Relaxed crystal structures

AuCd5 (P-62m), relaxed in r2SCAN:
{"group": "P-62m", "cell": {"a": 5.19, "c": 5.221}, "sites": [["Au", "1a", 0, 0, 0], ["Cd", "2c", "1/3", "2/3", 0], ["Cd", "3g", 0.33, 0, 0.5]]}

AuCd5 (P-62m), no spin, relaxed in r2SCAN:
{"group": "P-62m", "cell": {"a": 5.39, "c": 4.802}, "sites": [["Au", "1a", 0, 0, 0], ["Cd", "2c", "1/3", "2/3", 0], ["Cd", "3g", 0.3244, 0, 0.5]]}

LaHg5 (P-62m), relaxed in r2SCAN:
{"group": "P-62m", "cell": {"a": 5.894, "c": 5.06}, "sites": [["La", "1a", 0, 0, 0], ["Hg", "2c", "1/3", "2/3", 0], ["Hg", "3g", 0.3558, 0, 0.5]]}

MgGa5 (P-62m), relaxed in r2SCAN:
{"group": "P-62m", "cell": {"a": 5.108, "c": 4.829}, "sites": [["Mg", "1a", 0, 0, 0], ["Ga", "2c", "1/3", "2/3", 0], ["Ga", "3g", 0.3391, 0, 0.5]]}

AuZn5 (P-62m), relaxed in r2SCAN:
{"group": "P-62m", "cell": {"a": 4.788, "c": 4.384}, "sites": [["Au", "1a", 0, 0, 0], ["Zn", "2c", "1/3", "2/3", 0], ["Zn", "3g", 0.3408, 0, 0.5]]}

MgCd5 (P-62m), relaxed in r2SCAN:
{"group": "P-62m", "cell": {"a": 5.212, "c": 5.452}, "sites": [["Mg", "1a", 0, 0, 0], ["Cd", "2c", "1/3", "2/3", 0], ["Cd", "3g", 0.3329, 0, 0.5]]}

MgAu5 (P-62m), relaxed in r2SCAN:
{"group": "P-62m", "cell": {"a": 5.039, "c": 4.759}, "sites": [["Mg", "1a", 0, 0, 0], ["Au", "2c", "1/3", "2/3", 0], ["Au", "3g", 0.3285, 0, 0.5]]}

MgAg5 (P-62m), relaxed in r2SCAN:
{"group": "P-62m", "cell": {"a": 5.034, "c": 4.761}, "sites": [["Mg", "1a", 0, 0, 0], ["Ag", "2c", "1/3", "2/3", 0], ["Ag", "3g", 0.3335, 0, 0.5]]}

ScHf5 (P-62m), relaxed in r2SCAN:
{"group": "P-62m", "cell": {"a": 5.568, "c": 5.035}, "sites": [["Sc", "1a", 0, 0, 0], ["Hf", "2c", "1/3", "2/3", 0], ["Hf", "3g", 0.339, 0, 0.5]]}

Ca5Mg (P-62m), relaxed in r2SCAN:
{"group": "P-62m", "cell": {"a": 6.617, "c": 6.174}, "sites": [["Ca", "2c", "1/3", "2/3", 0], ["Ca", "3g", 0.3211, 0, 0.5], ["Mg", "1a", 0, 0, 0]]}

CaMg5 (P-62m), relaxed in r2SCAN:
{"group": "P-62m", "cell": {"a": 5.875, "c": 5.141}, "sites": [["Ca", "1a", 0, 0, 0], ["Mg", "2c", "1/3", "2/3", 0], ["Mg", "3g", 0.3961, 0, 0.5]]}

Mg5Pd (P-62m), relaxed in r2SCAN:
{"group": "P-62m", "cell": {"a": 5.287, "c": 4.817}, "sites": [["Mg", "2c", "1/3", "2/3", 0], ["Mg", "3g", 0.3139, 0, 0.5], ["Pd", "1a", 0, 0, 0]]}

Cu5In (P-62m), relaxed in r2SCAN:
{"group": "P-62m", "cell": {"a": 4.599, "c": 4.268}, "sites": [["Cu", "2c", "1/3", "2/3", 0], ["Cu", "3g", 0.3618, 0, 0.5], ["In", "1a", 0, 0, 0]]}
